Relaxed surfaces of Ba2Ge3Si (Pnma)

Miller indices refer to the conventional cell with roughly a = 9.0 Å, b = 6.8 Å, c = 11.6 Å. A slab's termination, or an adsorbate's site, needn't be the most stable one. Unless it was free, the lattice is the bulk crystal's, which may come from another functional.

A (010) slab (16 Ba, 24 Ge and 8 Si atoms), relaxed in r2SCAN+rVV10:
48
Lattice="9.05 0 0 0 11.6246 0 0 0 28.5072" pbc="T T F"
Ge 1.645 1.607 7.901
Ge 6.17 4.206 7.901
Ge 3.746 0.935 9.117
Ge 8.271 4.877 9.117
Ba 7.6 1.417 9.164
Ba 3.075 4.395 9.164
Si 6.203 6.299 9.19
Si 1.678 11.138 9.19
Ba 0.001 8.088 9.394
Ba 4.526 9.348 9.394
Ge 1.699 1.584 10.508
Ge 6.224 4.228 10.508
Ge 2.698 7.367 11.197
Ge 7.223 10.07 11.197
Ba 4.378 2.249 12.527
Ba 8.903 3.563 12.527
Si 7.227 0.45 12.565
Si 2.702 5.362 12.565
Ge 0.676 6.827 12.647
Ba 5.96 6.911 12.583
Ba 1.435 10.525 12.583
Ge 5.201 10.61 12.647
Ge 2.842 7.531 13.736
Ge 7.367 9.906 13.736
Ge 1.683 1.719 14.771
Ge 6.208 4.094 14.771
Ge 3.849 1.014 15.86
Ba 7.615 1.099 15.924
Ba 3.09 4.713 15.924
Ge 8.374 4.798 15.86
Si 6.348 6.262 15.942
Si 1.823 11.174 15.942
Ba 0.147 8.061 15.98
Ba 4.672 9.375 15.98
Ge 1.827 1.555 17.31
Ge 6.352 4.257 17.31
Ge 2.826 7.396 17.999
Ge 7.351 10.041 17.999
Ba 4.524 2.276 19.113
Ba 9.049 3.536 19.113
Si 7.372 0.487 19.317
Si 2.847 5.326 19.317
Ba 5.975 7.23 19.343
Ba 1.45 10.207 19.343
Ge 0.779 6.747 19.391
Ge 5.304 10.69 19.391
Ge 2.88 7.419 20.606
Ge 7.405 10.018 20.606

A (013) slab (32 Ba, 48 Ge and 16 Si atoms), relaxed in r2SCAN+rVV10:
96
Lattice="9.05 0 0 0 23.4337 0 0 0 28.4122" pbc="T T F"
Ge 7.309 1.622 7.856
Ge 6.266 13.339 7.856
Si 1.62 4.368 7.972
Si 2.905 16.084 7.972
Ba 4.302 8.417 8.828
Ba 0.223 20.133 8.828
Ge 3.725 4.954 9.017
Ge 0.8 16.671 9.017
Ge 5.29 0.83 9.062
Ba 1.339 1.246 9.115
Ge 8.285 12.547 9.062
Ba 3.186 12.963 9.115
Ge 1.606 6.466 9.25
Ge 6.119 11.151 9.17
Ge 2.919 18.183 9.25
Ge 7.456 22.868 9.17
Ba 7.568 4.725 9.299
Ba 6.007 16.442 9.299
Ba 8.868 9.208 9.879
Ba 4.707 20.925 9.879
Si 7.272 1.553 10.391
Si 6.303 13.27 10.391
Ge 1.751 4.3 10.509
Ge 2.774 16.017 10.509
Ge 6.288 7.474 11.202
Ge 7.287 19.191 11.202
Si 2.699 10.121 11.273
Si 1.826 21.838 11.273
Ba 4.41 2.587 11.895
Ba 0.115 14.304 11.895
Ba 3.101 6.749 12.443
Ba 1.424 18.466 12.443
Ge 1.751 0.498 12.521
Ge 6.285 5.327 12.522
Ge 8.368 6.78 12.486
Ge 2.774 12.215 12.521
Ge 7.29 17.044 12.522
Ge 5.207 18.496 12.486
Ge 0.691 10.766 12.635
Ge 3.834 22.483 12.635
Ba 5.967 10.797 12.666
Ba 7.608 22.513 12.666
Ba 8.939 3.226 13.102
Ba 4.636 14.943 13.102
Si 6.291 7.511 13.667
Ge 2.83 9.98 13.736
Si 7.284 19.228 13.667
Ge 1.695 21.697 13.736
Ge 6.22 1.676 14.676
Si 2.759 4.145 14.745
Ge 7.355 13.392 14.676
Si 1.766 15.861 14.745
Ba 0.111 8.43 15.31
Ba 4.414 20.147 15.31
Ba 3.083 0.859 15.746
Ba 1.442 12.576 15.746
Ge 8.359 0.89 15.777
Ge 5.216 12.606 15.777
Ge 0.682 4.876 15.926
Ge 2.765 6.328 15.89
Ge 7.299 11.158 15.891
Ge 3.843 16.593 15.926
Ge 1.76 18.045 15.89
Ge 6.276 22.874 15.891
Ba 5.949 4.907 15.969
Ba 7.626 16.623 15.969
Ba 4.64 9.069 16.517
Ba 8.935 20.786 16.517
Si 6.351 1.535 17.139
Si 7.224 13.252 17.139
Ge 2.762 4.181 17.21
Ge 1.763 15.898 17.21
Ge 7.299 7.355 17.904
Ge 6.276 19.072 17.904
Si 1.778 10.103 18.021
Si 2.747 21.82 18.021
Ba 0.182 2.447 18.534
Ba 4.343 14.164 18.534
Ba 1.482 6.931 19.113
Ba 3.043 18.648 19.113
Ge 2.931 0.504 19.243
Ge 7.444 5.19 19.162
Ge 1.594 12.221 19.243
Ge 6.131 16.906 19.162
Ba 7.711 10.409 19.297
Ba 5.864 22.126 19.297
Ge 5.325 6.701 19.395
Ge 3.76 10.825 19.351
Ge 8.25 18.418 19.395
Ge 0.765 22.542 19.351
Ba 4.748 3.239 19.585
Ba 8.827 14.956 19.585
Si 7.43 7.288 20.44
Si 6.145 19.005 20.44
Ge 1.741 10.033 20.557
Ge 2.784 21.75 20.557

A (101) slab (16 Ba, 24 Ge and 8 Si atoms), relaxed in r2SCAN+rVV10:
48
Lattice="6.7824 0 0 0 14.732 0 0 0 30.2558" pbc="T T F"
Ge 5.087 13.017 8.067
Ge 5.087 4.328 8.896
Ge 3.826 0.096 9.226
Ge 6.348 0.096 9.226
Ba 1.696 2.587 9.381
Ba 5.087 10.078 9.399
Si 5.087 6.599 9.886
Ba 1.696 7.098 10.085
Si 5.087 13.208 10.601
Ge 3.844 4.825 11.118
Ge 6.33 4.825 11.118
Ba 1.696 13.05 11.118
Ge 0.421 9.732 11.845
Ge 2.971 9.732 11.845
Ba 5.087 1.604 11.979
Si 1.696 1.388 12.774
Si 1.696 8.117 13.201
Ba 5.087 7.263 13.31
Ba 5.087 11.846 13.666
Ba 1.696 4.568 13.813
Ge 1.696 10.529 13.881
Ge 0.427 14.446 14.034
Ge 2.964 14.446 14.034
Ge 5.087 4.018 14.984
Ge 1.696 1.542 15.271
Ge 3.818 5.846 16.222
Ge 6.355 5.846 16.222
Ba 5.087 0.991 16.443
Ge 5.087 9.763 16.375
Ba 1.696 8.446 16.59
Ba 1.696 13.029 16.945
Si 5.087 12.174 17.055
Si 5.087 4.172 17.482
Ba 1.696 3.955 18.277
Ge 3.812 10.559 18.411
Ge 6.362 10.559 18.411
Ge 0.453 0.734 19.138
Ge 2.938 0.734 19.138
Ba 5.087 7.242 19.138
Si 1.696 7.084 19.655
Ba 5.087 13.194 20.171
Si 1.696 13.693 20.37
Ba 5.087 2.973 20.875
Ba 1.696 10.214 20.857
Ge 0.435 5.464 21.03
Ge 2.957 5.464 21.03
Ge 1.696 1.231 21.36
Ge 1.696 7.274 22.189
